Relaxed structures from a DFT study of HfP (P63/mmc)

They can include metastable forms and reference structures, such as a clean host or a free molecule. Learned potentials proposed many of the starting structures, and made any amorphous part.

A crystal (HfP), relaxed in rev-vdW-DF2:
{"group": "P6_3/mmc", "cell": {"a": 3.656, "c": 12.376}, "sites": [["Hf", "4f", "1/3", "2/3", 0.1162], ["P", "2a", 0, 0, 0], ["P", "2d", "1/3", "2/3", 0.75]]}
